Relaxed structures from a DFT study of interstitial Si at the Si core of the basal 90° Shockley partial in SiC (P63mc)

They can include metastable forms and reference structures, such as a clean host or a free molecule. Learned potentials proposed many of the starting structures, and made any amorphous part.

The defect in the dipole's cell (C448Si449, charge +2), relaxed in r2SCAN:
897
Lattice="19.5527 -20.1928 -1.5565 17.7566 20.1928 1.5522 0 0 12.3107" pbc="T T T"
Si 8.975 -2.387 -0.182
C 8.891 -5.505 -0.062
C 17.578 -17.967 -0.002
Si 19.375 -17.342 0.001
C 19.453 -15.449 -0.003
Si 15.942 -14.795 -0.003
Si 21.244 -14.823 -0.005
C 15.969 -12.908 -0.005
C 21.283 -12.92 -0.007
Si 14.206 -12.276 -0.011
Si 19.512 -12.288 -0.007
Si 24.853 -12.312 -0.013
C 14.203 -10.405 -0.012
C 19.52 -10.396 -0.007
C 24.867 -10.397 -0.007
Si 12.429 -9.791 -0.017
Si 17.741 -9.768 -0.009
Si 23.086 -9.755 -0.006
Si 28.44 -9.778 -0.005
C 12.411 -7.92 -0.02
C 17.718 -7.876 -0.008
C 23.082 -7.837 -0.005
C 28.457 -7.849 0.007
Si 8.884 -7.353 -0.037
Si 14.169 -7.285 -0.012
Si 19.485 -7.243 -0.006
Si 24.864 -7.196 -0.002
Si 30.257 -7.239 0.004
C 14.128 -5.409 -0.007
C 19.429 -5.353 -0.004
C 24.844 -5.265 -0.002
C 30.297 -5.328 0.012
Si 10.645 -4.888 -0.018
Si 5.415 -4.812 -0.019
Si 15.869 -4.75 -0.004
Si 21.188 -4.709 -0.001
Si 32.122 -4.72 0.011
Si 26.645 -4.622 0.044
C 10.652 -3.058 -0.007
C 5.497 -2.927 -0.015
C 15.767 -2.859 0.004
C 21.049 -2.814 0.008
C 32.24 -2.816 0.024
Si 13.981 -2.255 0.005
Si 3.799 -2.238 0.017
Si 19.232 -2.197 0.006
Si 30.498 -2.153 0.047
Si 24.644 -2.106 -0.004
C 13.778 -0.368 0.03
C 19.02 -0.313 0.011
C 30.714 -0.26 0.027
C 36.007 -0.306 0.015
Si 0.504 0.322 0.026
C 26.631 -2.653 0.122
C 4.061 -0.346 0.08
Si 5.937 0.243 0.129
Si 11.984 0.227 0.074
Si 27.32 0.563 0.453
Si 9.402 0.202 1.205
C 8.075 -3.028 1.366
Si 25.111 0.527 1.376
C 8.964 2.094 1.417
C 20.237 -17.979 1.543
C 22.12 -15.464 1.536
C 16.809 -15.432 1.535
Si 23.921 -14.851 1.528
Si 18.589 -14.806 1.535
C 13.325 -12.882 1.531
C 18.624 -12.912 1.533
C 23.954 -12.937 1.528
Si 16.859 -12.28 1.531
Si 22.179 -12.295 1.531
C 11.549 -10.409 1.523
C 16.859 -10.398 1.53
C 22.192 -10.391 1.532
C 27.541 -10.413 1.531
Si 9.772 -9.804 1.517
Si 15.084 -9.776 1.527
Si 20.408 -9.761 1.532
Si 25.763 -9.758 1.531
C 9.765 -7.943 1.509
C 15.061 -7.895 1.527
C 20.393 -7.859 1.532
C 25.768 -7.828 1.536
Si 11.529 -7.326 1.525
Si 16.821 -7.258 1.531
Si 22.168 -7.224 1.534
Si 27.559 -7.203 1.543
C 6.261 -5.456 1.518
C 11.508 -5.466 1.53
C 16.768 -5.374 1.534
C 22.123 -5.324 1.534
Si 8.032 -4.877 1.459
Si 13.239 -4.789 1.531
Si 18.518 -4.728 1.536
Si 23.895 -4.672 1.537
C 2.9 -2.872 1.547
C 13.163 -2.899 1.543
C 18.397 -2.835 1.543
C 23.787 -2.773 1.524
Si 6.377 -2.358 1.53
Si 11.392 -2.313 1.528
Si 16.594 -2.218 1.547
Si 21.928 -2.172 1.529
C 21.693 -0.29 1.521
Si 19.88 0.332 1.536
C 19.718 2.222 1.535
C 24.919 2.373 1.523
Si 10.748 2.754 1.519
Si 16.142 2.822 1.547
Si 21.457 2.871 1.528
C 5.248 4.698 1.541
C 10.685 4.658 1.534
C 16.062 4.712 1.542
C 21.39 4.752 1.533
Si 7.056 5.305 1.514
Si 12.466 5.311 1.542
Si 17.829 5.357 1.54
Si 23.138 5.408 1.531
Si 28.424 5.465 1.542
C 7.077 7.229 1.533
C 12.444 7.222 1.544
C 17.796 7.251 1.541
C 23.117 7.283 1.534
C 28.425 7.322 1.54
Si 10.656 7.845 1.543
Si 16.012 7.867 1.544
Si 21.338 7.891 1.537
Si 26.649 7.919 1.533
C 10.664 9.764 1.55
C 16.01 9.762 1.547
C 21.331 9.766 1.54
C 26.644 9.775 1.53
Si 14.235 10.394 1.55
Si 19.56 10.396 1.544
Si 24.867 10.386 1.534
C 19.577 12.286 1.548
C 24.868 12.25 1.534
Si 21.352 12.899 1.543
C 21.396 14.78 1.547
C 27.574 -5.275 1.555
Si 29.408 -4.68 1.552
C 29.489 -2.771 1.562
Si 33.165 -2.184 1.563
C 11.151 -0.423 1.595
C 1.353 -0.317 1.561
C 16.379 -0.333 1.566
C 33.367 -0.287 1.555
Si 3.16 0.303 1.576
Si 14.557 0.284 1.588
Si 35.176 0.335 1.555
Si 29.988 0.399 1.594
C 3.355 2.195 1.559
C 14.374 2.176 1.553
C 30.092 2.286 1.564
Si 5.184 2.796 1.55
Si 31.869 2.897 1.556
Si 26.647 3.028 1.561
C 31.921 4.777 1.55
C 26.658 4.863 1.556
C 14.26 12.303 1.556
Si 16.051 12.923 1.554
C 16.109 14.819 1.56
Si 17.907 15.447 1.557
C 18.019 17.344 1.566
Si 16.276 17.99 1.568
Si 27.698 -2.104 1.662
C 6.746 -0.522 1.764
C 28.24 -0.246 1.826
C 8.277 -0.528 2.477
Si 8.809 -2.358 2.909
Si 8.883 -7.339 3.044
C 8.88 -5.481 3.021
Si 24.674 -2.112 3.039
C 24.403 -0.227 2.986
Si 22.548 0.367 3.035
Si 7.94 2.717 2.977
C 7.952 4.641 3.031
C 17.588 -17.963 3.079
Si 19.378 -17.338 3.08
C 19.456 -15.446 3.075
Si 15.96 -14.774 3.074
Si 21.245 -14.82 3.074
C 15.979 -12.894 3.072
C 21.283 -12.918 3.071
Si 14.212 -12.271 3.069
Si 19.513 -12.286 3.072
Si 24.855 -12.313 3.065
C 14.206 -10.403 3.067
C 19.521 -10.394 3.072
C 24.868 -10.396 3.07
Si 12.431 -9.794 3.063
Si 17.741 -9.767 3.07
Si 23.085 -9.757 3.072
Si 28.438 -9.77 3.072
C 12.417 -7.928 3.059
C 17.72 -7.874 3.07
C 23.079 -7.842 3.073
C 28.452 -7.837 3.083
Si 14.171 -7.286 3.064
Si 19.488 -7.242 3.072
Si 24.859 -7.202 3.075
Si 30.248 -7.221 3.088
C 14.13 -5.41 3.066
C 19.435 -5.35 3.073
C 24.836 -5.286 3.074
C 30.281 -5.296 3.101
Si 5.415 -4.818 3.068
Si 10.618 -4.833 3.051
Si 15.867 -4.749 3.073
Si 21.198 -4.705 3.073
Si 32.11 -4.706 3.09
Si 26.629 -4.644 3.078
C 5.502 -2.94 3.077
C 10.575 -2.939 3.058
C 15.758 -2.857 3.079
C 21.082 -2.81 3.07
C 32.205 -2.799 3.102
C 26.572 -2.712 3.059
Si 3.794 -2.248 3.087
Si 13.969 -2.25 3.087
Si 19.254 -2.199 3.075
Si 30.438 -2.116 3.112
C 13.688 -0.368 3.142
C 3.974 -0.349 3.12
C 19.053 -0.314 3.076
C 36.026 -0.304 3.094
C 30.792 -0.229 3.127
Si 0.522 0.322 3.106
Si 17.239 0.312 3.088
Si 32.582 0.371 3.109
C 6.067 2.131 3.074
C 11.656 2.118 3.089
C 17.064 2.204 3.081
C 22.348 2.25 3.066
C 32.72 2.258 3.092
C 27.531 2.395 3.112
Si 2.493 2.832 3.101
Si 13.445 2.78 3.091
Si 18.815 2.845 3.074
Si 24.06 2.936 3.071
Si 34.5 2.874 3.09
Si 29.3 3.012 3.088
C 13.373 4.679 3.082
C 18.736 4.731 3.075
C 24.025 4.803 3.076
C 29.3 4.853 3.081
Si 9.757 5.275 3.069
Si 15.151 5.333 3.082
Si 20.492 5.378 3.072
Si 31.076 5.443 3.086
Si 25.767 5.472 3.079
C 9.758 7.205 3.08
C 15.122 7.236 3.083
C 20.461 7.263 3.075
C 25.764 7.326 3.076
Si 7.978 7.856 3.076
Si 13.334 7.853 3.085
Si 18.681 7.879 3.079
Si 23.987 7.914 3.073
Si 29.311 7.927 3.078
C 13.338 9.76 3.089
C 18.675 9.764 3.082
C 23.982 9.775 3.074
Si 11.561 10.403 3.092
Si 16.903 10.395 3.086
Si 22.211 10.395 3.078
C 11.584 12.326 3.102
C 16.926 12.293 3.091
C 22.22 12.272 3.081
Si 13.383 12.935 3.099
Si 18.708 12.916 3.088
Si 23.993 12.87 3.073
C 13.435 14.838 3.107
C 18.764 14.806 3.093
Si 20.55 15.427 3.089
Si 15.247 15.458 3.103
C 15.361 17.359 3.112
Si 18.928 17.978 3.104
Si 5.768 0.24 3.153
Si 11.812 0.218 3.19
Si 27.767 0.598 3.342
Si 8.339 0.212 4.298
C 8.06 -3.008 4.499
C 8.793 2.081 4.508
C 20.231 -17.978 4.622
Si 22.041 -17.358 4.621
C 22.119 -15.463 4.612
C 16.81 -15.431 4.615
Si 18.59 -14.806 4.616
Si 23.92 -14.849 4.604
C 13.325 -12.881 4.608
C 18.624 -12.912 4.612
C 23.953 -12.936 4.604
Si 16.859 -12.279 4.613
Si 22.179 -12.295 4.609
C 11.549 -10.411 4.603
C 16.859 -10.398 4.611
C 22.192 -10.392 4.611
C 27.541 -10.41 4.607
Si 9.772 -9.806 4.595
Si 15.083 -9.776 4.608
Si 20.409 -9.761 4.611
Si 25.762 -9.756 4.61
C 9.766 -7.946 4.583
C 15.061 -7.894 4.606
C 20.395 -7.857 4.611
C 25.765 -7.826 4.615
Si 11.528 -7.323 4.59
Si 16.821 -7.258 4.609
Si 22.17 -7.221 4.612
Si 27.553 -7.191 4.618
C 6.261 -5.463 4.6
C 11.506 -5.461 4.584
C 16.768 -5.374 4.611
C 22.129 -5.318 4.612
C 27.549 -5.254 4.63
Si 8.024 -4.868 4.558
Si 13.245 -4.8 4.605
Si 18.518 -4.728 4.61
Si 23.905 -4.662 4.612
Si 29.358 -4.621 4.624
C 2.903 -2.866 4.629
C 13.177 -2.921 4.615
C 18.396 -2.836 4.606
C 23.816 -2.75 4.603
C 29.361 -2.623 4.627
Si 11.411 -2.366 4.628
Si 6.381 -2.299 4.614
Si 16.596 -2.219 4.614
Si 21.944 -2.168 4.602
Si 33.178 -2.179 4.623
Si 27.381 -2.097 4.61
C 16.393 -0.333 4.62
C 21.726 -0.286 4.591
C 26.818 -0.259 4.626
C 33.408 -0.285 4.633
Si 14.583 0.286 4.639
Si 19.892 0.333 4.606
Si 35.195 0.339 4.634
Si 25.093 0.418 4.591
Si 30.04 0.576 4.635
C 3.368 2.19 4.644
C 14.39 2.179 4.623
C 19.714 2.222 4.611
C 24.953 2.307 4.605
C 30.165 2.417 4.627
Si 10.678 2.682 4.602
Si 5.203 2.782 4.635
Si 16.151 2.825 4.618
Si 21.449 2.871 4.604
Si 26.646 3.034 4.612
Si 31.923 2.954 4.629
C 10.652 4.617 4.614
C 5.255 4.688 4.622
C 16.067 4.713 4.618
C 21.387 4.753 4.609
C 31.948 4.818 4.625
C 26.653 4.869 4.614
Si 7.063 5.292 4.594
Si 12.449 5.292 4.619
Si 17.833 5.358 4.614
Si 23.129 5.426 4.605
Si 28.423 5.472 4.62
C 7.08 7.221 4.611
C 12.435 7.212 4.621
C 17.798 7.251 4.617
C 23.111 7.295 4.61
C 28.424 7.327 4.618
Si 10.653 7.846 4.62
Si 16.013 7.867 4.62
Si 21.335 7.896 4.613
Si 26.647 7.928 4.614
C 10.661 9.765 4.627
C 16.012 9.761 4.624
C 21.328 9.769 4.617
C 26.643 9.781 4.61
Si 14.237 10.395 4.627
Si 19.558 10.397 4.621
Si 24.867 10.39 4.612
C 14.264 12.302 4.634
C 19.576 12.286 4.626
C 24.868 12.257 4.611
Si 16.054 12.923 4.632
Si 21.351 12.899 4.622
C 16.114 14.818 4.637
C 21.395 14.779 4.626
Si 17.91 15.447 4.635
C 18.028 17.345 4.643
Si 16.288 17.991 4.646
C 6.595 -0.403 4.694
C 1.365 -0.316 4.658
Si 3.186 0.299 4.679
C 11.02 -0.536 4.838
C 9.48 -0.556 5.517
Si 27.796 0.626 5.864
Si 8.974 -2.387 5.974
C 15.969 -12.907 6.149
C 21.283 -12.92 6.149
Si 24.853 -12.311 6.142
C 14.203 -10.406 6.147
C 19.52 -10.396 6.15
C 24.867 -10.395 6.148
Si 12.429 -9.792 6.142
Si 17.741 -9.768 6.15
Si 23.084 -9.755 6.149
Si 28.438 -9.77 6.147
C 12.411 -7.92 6.137
C 17.719 -7.875 6.149
Si 8.884 -7.353 6.12
Si 14.169 -7.285 6.145
Si 19.486 -7.243 6.15
Si 30.249 -7.219 6.147
C 8.891 -5.505 6.094
C 14.128 -5.409 6.148
C 19.431 -5.352 6.15
C 30.28 -5.295 6.145
Si 10.644 -4.888 6.138
Si 5.415 -4.812 6.138
Si 21.19 -4.706 6.146
C 10.652 -3.058 6.149
C 5.497 -2.927 6.142
C 21.052 -2.81 6.125
C 32.226 -2.801 6.142
Si 19.236 -2.197 6.14
Si 30.478 -2.114 6.13
C 19.032 -0.312 6.14
C 30.799 -0.225 6.149
Si 22.506 0.37 6.149
C 11.684 2.119 6.144
C 22.334 2.256 6.143
C 27.527 2.409 6.117
Si 7.951 2.721 6.096
Si 24.041 2.954 6.125
C 7.956 4.644 6.131
C 24.019 4.816 6.135
Si 9.757 5.278 6.149
Si 20.489 5.381 6.147
Si 25.766 5.469 6.148
C 17.576 -17.967 6.163
Si 19.373 -17.342 6.162
C 19.453 -15.45 6.156
Si 15.942 -14.793 6.152
Si 21.244 -14.824 6.153
Si 14.205 -12.277 6.15
Si 19.512 -12.288 6.151
C 23.079 -7.839 6.152
C 28.451 -7.832 6.155
Si 24.859 -7.197 6.153
C 24.834 -5.274 6.161
Si 15.869 -4.75 6.15
Si 32.113 -4.705 6.152
Si 26.628 -4.627 6.178
C 15.767 -2.859 6.156
C 26.581 -2.703 6.171
Si 13.981 -2.256 6.159
Si 3.8 -2.238 6.174
Si 24.654 -2.104 6.17
C 13.777 -0.368 6.183
C 4.06 -0.345 6.237
C 36.012 -0.303 6.181
C 24.333 -0.228 6.16
Si 11.984 0.227 6.228
Si 0.507 0.324 6.188
Si 17.22 0.313 6.159
Si 32.584 0.373 6.158
C 6.099 2.141 6.19
C 17.056 2.204 6.159
C 32.722 2.26 6.168
Si 13.458 2.792 6.154
Si 18.808 2.847 6.151
Si 34.501 2.875 6.171
Si 29.3 3.018 6.161
C 13.378 4.686 6.157
C 18.733 4.732 6.152
C 29.3 4.857 6.162
Si 15.155 5.337 6.156
Si 31.077 5.444 6.163
C 9.758 7.207 6.157
C 15.123 7.238 6.159
C 20.461 7.266 6.152
C 25.765 7.324 6.152
Si 7.978 7.858 6.153
Si 13.334 7.853 6.159
Si 18.68 7.88 6.157
Si 23.987 7.913 6.151
Si 29.311 7.925 6.159
C 13.338 9.759 6.164
C 18.675 9.765 6.161
C 23.982 9.774 6.151
Si 11.561 10.404 6.166
Si 16.902 10.396 6.164
Si 22.21 10.394 6.156
C 11.585 12.324 6.173
C 16.927 12.294 6.169
C 22.22 12.271 6.159
Si 13.384 12.936 6.172
Si 18.708 12.917 6.167
Si 23.993 12.867 6.153
C 13.437 14.839 6.176
C 18.765 14.807 6.172
Si 20.55 15.43 6.169
Si 15.249 15.458 6.176
C 15.369 17.357 6.179
Si 18.93 17.979 6.186
Si 5.936 0.243 6.285
C 28.276 -0.179 7.406
Si 9.403 0.202 7.36
C 8.075 -3.029 7.522
Si 27.849 -2.003 7.454
Si 8.032 -4.877 7.615
C 23.697 -2.773 7.648
C 8.965 2.094 7.573
C 20.232 -17.981 7.702
C 22.119 -15.466 7.693
C 16.796 -15.442 7.692
Si 23.92 -14.852 7.684
Si 18.58 -14.812 7.693
C 13.317 -12.904 7.685
C 18.619 -12.916 7.689
C 23.953 -12.938 7.683
Si 16.853 -12.287 7.689
Si 22.178 -12.296 7.687
C 11.549 -10.417 7.681
C 16.858 -10.404 7.687
C 22.191 -10.392 7.688
C 27.542 -10.41 7.685
Si 9.773 -9.809 7.675
Si 15.083 -9.779 7.685
Si 20.407 -9.763 7.689
Si 25.763 -9.759 7.687
C 9.766 -7.946 7.665
C 15.062 -7.897 7.683
C 20.39 -7.862 7.689
C 25.767 -7.826 7.693
Si 11.529 -7.326 7.681
Si 16.821 -7.259 7.687
Si 22.163 -7.226 7.689
Si 27.559 -7.205 7.7
C 6.261 -5.457 7.674
C 11.508 -5.467 7.686
C 16.768 -5.373 7.689
C 22.114 -5.328 7.691
C 27.573 -5.253 7.712
Si 13.239 -4.789 7.686
Si 18.518 -4.726 7.688
Si 23.879 -4.67 7.689
Si 29.416 -4.666 7.697
C 2.899 -2.872 7.704
C 13.165 -2.899 7.698
C 18.4 -2.832 7.687
C 29.552 -2.765 7.665
Si 6.377 -2.358 7.686
Si 11.393 -2.312 7.683
Si 16.595 -2.216 7.696
Si 21.866 -2.165 7.661
Si 33.153 -2.182 7.701
C 11.152 -0.423 7.75
C 1.351 -0.317 7.722
C 16.38 -0.331 7.711
C 21.639 -0.281 7.666
C 33.348 -0.285 7.725
Si 3.159 0.303 7.734
Si 14.558 0.284 7.738
Si 19.849 0.337 7.678
Si 35.167 0.336 7.721
Si 29.997 0.427 7.683
Si 25.003 0.551 7.722
C 3.354 2.195 7.716
C 14.374 2.177 7.706
C 19.703 2.227 7.688
C 30.1 2.299 7.688
C 24.884 2.406 7.667
Si 5.183 2.796 7.707
Si 10.748 2.755 7.674
Si 16.142 2.822 7.699
Si 21.438 2.886 7.681
Si 31.873 2.904 7.703
Si 26.632 3.019 7.664
C 5.248 4.698 7.698
C 10.685 4.658 7.69
C 16.062 4.712 7.696
C 21.384 4.762 7.685
C 31.923 4.78 7.701
C 26.656 4.856 7.679
Si 7.056 5.306 7.669
Si 12.466 5.312 7.697
Si 17.83 5.357 7.693
Si 23.134 5.415 7.687
Si 28.423 5.459 7.701
C 7.077 7.23 7.688
C 12.443 7.223 7.699
C 17.797 7.251 7.695
C 23.116 7.287 7.691
C 28.424 7.317 7.698
Si 10.655 7.847 7.697
Si 16.012 7.867 7.699
Si 21.337 7.892 7.692
Si 26.649 7.918 7.695
C 10.661 9.767 7.703
C 16.01 9.762 7.702
C 21.33 9.767 7.695
C 26.644 9.774 7.689
Si 14.235 10.395 7.704
Si 19.56 10.396 7.699
Si 24.867 10.385 7.691
C 24.868 12.25 7.69
C 14.261 12.303 7.71
C 19.577 12.286 7.704
Si 16.052 12.924 7.709
Si 21.353 12.899 7.7
C 16.111 14.819 7.714
C 21.396 14.78 7.703
Si 17.908 15.447 7.713
C 18.021 17.345 7.721
Si 16.279 17.992 7.723
C 6.747 -0.523 7.919
C 8.277 -0.528 8.632
Si 27.124 0.539 8.637
Si 8.81 -2.358 9.065
Si 7.941 2.717 9.132
C 17.568 -17.97 9.235
Si 19.366 -17.343 9.236
C 19.448 -15.451 9.231
Si 15.932 -14.803 9.229
Si 21.24 -14.823 9.229
C 15.966 -12.915 9.227
C 21.28 -12.92 9.226
Si 14.203 -12.286 9.224
Si 19.509 -12.29 9.228
Si 24.855 -12.315 9.219
C 14.204 -10.413 9.222
C 19.519 -10.398 9.227
C 24.868 -10.397 9.225
Si 12.431 -9.798 9.218
Si 17.74 -9.77 9.226
Si 23.084 -9.759 9.227
Si 28.439 -9.774 9.226
C 12.418 -7.931 9.214
C 17.718 -7.877 9.226
C 23.076 -7.842 9.229
C 28.452 -7.838 9.238
Si 8.884 -7.341 9.199
Si 14.171 -7.286 9.219
Si 19.485 -7.244 9.227
Si 24.857 -7.212 9.232
Si 30.254 -7.232 9.233
C 8.88 -5.482 9.176
C 14.131 -5.409 9.221
C 19.428 -5.352 9.229
C 24.828 -5.278 9.237
C 30.291 -5.317 9.239
Si 5.415 -4.818 9.223
Si 10.618 -4.833 9.206
Si 15.868 -4.748 9.228
Si 21.187 -4.708 9.228
Si 32.115 -4.711 9.239
C 5.502 -2.941 9.233
C 10.575 -2.939 9.214
C 15.763 -2.854 9.234
C 21.057 -2.809 9.225
C 32.213 -2.804 9.244
Si 3.793 -2.248 9.243
Si 13.972 -2.249 9.242
Si 19.235 -2.193 9.229
Si 30.454 -2.143 9.24
Si 24.336 -2.012 9.199
C 19.024 -0.308 9.226
C 24.124 -0.175 9.198
Si 17.225 0.314 9.24
Si 22.389 0.406 9.222
C 6.068 2.131 9.229
C 11.657 2.118 9.244
C 17.057 2.206 9.236
C 22.307 2.281 9.227
C 27.485 2.309 9.168
Si 13.445 2.781 9.246
Si 18.806 2.849 9.23
Si 24.037 2.944 9.226
Si 29.242 2.92 9.223
C 7.953 4.641 9.187
C 13.373 4.679 9.237
C 18.733 4.733 9.231
C 24.019 4.805 9.236
C 29.281 4.793 9.232
Si 9.757 5.275 9.224
Si 15.152 5.333 9.237
Si 20.489 5.382 9.229
Si 25.777 5.435 9.236
Si 31.054 5.411 9.24
C 9.758 7.205 9.235
C 15.122 7.236 9.238
C 20.46 7.266 9.231
C 25.769 7.299 9.233
Si 7.978 7.857 9.23
Si 13.334 7.854 9.24
Si 18.68 7.88 9.234
Si 23.992 7.904 9.231
Si 29.308 7.915 9.237
C 13.337 9.761 9.243
C 18.674 9.765 9.238
C 23.985 9.767 9.23
Si 11.56 10.406 9.241
Si 16.902 10.396 9.241
Si 22.213 10.391 9.234
C 11.581 12.33 9.245
C 16.926 12.294 9.246
C 22.221 12.269 9.237
Si 13.381 12.939 9.248
Si 18.708 12.916 9.244
Si 23.994 12.868 9.229
C 18.764 14.806 9.249
Si 20.549 15.427 9.245
Si 26.645 -4.737 9.283
Si 26.582 -2.259 9.267
C 13.692 -0.367 9.296
C 3.976 -0.35 9.276
C 36.012 -0.306 9.257
C 30.651 -0.25 9.28
Si 5.769 0.24 9.309
Si 11.814 0.218 9.345
Si 0.515 0.32 9.266
Si 32.502 0.358 9.268
C 32.68 2.242 9.251
Si 2.49 2.831 9.258
Si 34.474 2.863 9.251
C 13.431 14.843 9.251
Si 15.244 15.461 9.252
C 15.353 17.362 9.258
Si 18.926 17.978 9.261
C 26.834 -0.338 10.24
Si 8.34 0.212 10.453
Si 9.773 -9.81 10.747
C 9.767 -7.948 10.737
Si 11.528 -7.324 10.744
C 11.507 -5.461 10.738
Si 8.024 -4.869 10.713
C 8.06 -3.008 10.654
Si 25.039 0.394 10.683
C 8.794 2.081 10.663
C 24.942 2.278 10.747
Si 7.063 5.292 10.749
C 20.229 -17.98 10.773
Si 22.039 -17.359 10.774
C 22.118 -15.464 10.766
C 16.796 -15.442 10.769
Si 23.919 -14.85 10.758
Si 18.581 -14.812 10.769
C 13.32 -12.899 10.765
C 18.619 -12.916 10.767
C 23.953 -12.937 10.758
Si 16.853 -12.288 10.765
Si 22.178 -12.296 10.764
C 11.549 -10.417 10.755
C 16.857 -10.404 10.764
C 22.192 -10.392 10.766
C 27.542 -10.413 10.762
Si 15.083 -9.779 10.76
Si 20.408 -9.763 10.765
Si 25.763 -9.761 10.766
C 15.06 -7.895 10.76
C 20.391 -7.861 10.766
C 25.768 -7.829 10.771
Si 16.82 -7.259 10.764
Si 22.165 -7.224 10.768
Si 27.561 -7.216 10.788
C 6.261 -5.464 10.754
C 16.767 -5.373 10.767
C 22.117 -5.325 10.769
C 27.577 -5.275 10.815
Si 13.246 -4.8 10.76
Si 18.517 -4.727 10.768
Si 23.883 -4.665 10.773
Si 29.413 -4.688 10.787
C 2.901 -2.866 10.784
C 13.179 -2.92 10.77
C 18.398 -2.833 10.771
C 23.723 -2.764 10.789
C 29.539 -2.773 10.815
Si 11.413 -2.366 10.783
Si 6.381 -2.299 10.768
Si 16.596 -2.216 10.774
Si 21.87 -2.165 10.784
Si 33.16 -2.187 10.785
C 6.596 -0.403 10.849
C 1.365 -0.318 10.812
C 16.392 -0.331 10.781
C 21.617 -0.286 10.764
C 33.35 -0.292 10.791
Si 3.186 0.298 10.833
Si 14.583 0.286 10.798
Si 19.836 0.336 10.776
Si 35.161 0.333 10.789
Si 29.82 0.416 10.84
C 3.369 2.189 10.799
C 14.389 2.179 10.78
C 19.698 2.227 10.773
C 30.044 2.282 10.79
Si 10.679 2.682 10.757
Si 5.203 2.781 10.79
Si 16.149 2.825 10.776
Si 21.433 2.886 10.769
Si 26.667 2.916 10.765
Si 31.836 2.886 10.787
C 10.652 4.617 10.769
C 5.255 4.688 10.777
C 16.066 4.714 10.774
C 21.381 4.762 10.771
C 26.665 4.788 10.767
C 31.908 4.766 10.782
Si 12.449 5.292 10.774
Si 17.832 5.359 10.772
Si 23.13 5.421 10.767
Si 28.422 5.427 10.775
C 7.08 7.221 10.765
C 12.436 7.212 10.776
C 17.798 7.252 10.774
C 23.112 7.29 10.769
C 28.424 7.296 10.773
Si 10.654 7.846 10.775
Si 16.013 7.868 10.776
Si 21.336 7.893 10.771
Si 26.652 7.909 10.769
C 10.662 9.767 10.78
C 16.011 9.762 10.779
C 21.329 9.767 10.773
C 26.645 9.767 10.765
Si 14.235 10.396 10.781
Si 19.559 10.396 10.777
Si 24.87 10.383 10.768
C 14.261 12.304 10.786
C 19.576 12.285 10.782
C 24.87 12.252 10.766
Si 16.051 12.925 10.786
Si 21.352 12.897 10.778
C 16.109 14.821 10.79
C 21.395 14.777 10.781
Si 17.907 15.448 10.789
C 18.019 17.347 10.798
Si 16.276 17.991 10.8
C 11.021 -0.536 10.994
Si 27.856 -2.042 11.164
C 28.009 -0.207 11.212
C 9.481 -0.556 11.671
C 24.268 -0.258 12.237
Si 17.215 0.312 12.329
Si 22.476 0.36 12.274
Si 32.526 0.356 12.328
C 6.099 2.14 12.345
C 11.684 2.119 12.3
C 17.054 2.204 12.319
C 22.341 2.25 12.293
C 32.685 2.241 12.323
Si 7.952 2.721 12.251
Si 13.458 2.792 12.311
Si 18.806 2.847 12.314
Si 24.058 2.933 12.285
Si 34.477 2.864 12.324
Si 29.252 2.951 12.339
C 7.956 4.644 12.286
C 13.378 4.686 12.313
C 18.732 4.732 12.312
C 24.026 4.796 12.293
C 29.289 4.812 12.324
Si 9.758 5.278 12.304
Si 15.155 5.336 12.312
Si 20.489 5.381 12.31
Si 25.781 5.433 12.303
Si 31.059 5.419 12.321
C 9.759 7.207 12.312
C 15.124 7.237 12.314
C 20.46 7.266 12.311
C 25.77 7.298 12.304
Si 7.979 7.856 12.308
Si 13.335 7.852 12.314
Si 18.679 7.88 12.313
Si 23.993 7.903 12.306
Si 29.309 7.915 12.31
C 13.339 9.759 12.319
C 18.674 9.765 12.316
C 23.986 9.767 12.307
Si 11.563 10.4 12.321
Si 16.902 10.396 12.319
Si 22.213 10.39 12.311
C 11.586 12.319 12.327
C 16.925 12.295 12.324
C 22.221 12.268 12.314
Si 13.383 12.934 12.327
Si 18.707 12.917 12.322
Si 23.994 12.866 12.307
C 13.436 14.838 12.332
C 18.763 14.807 12.326
Si 20.549 15.429 12.324
Si 15.246 15.458 12.332
C 15.357 17.359 12.338
Si 18.927 17.979 12.341
C 27.498 2.374 12.374
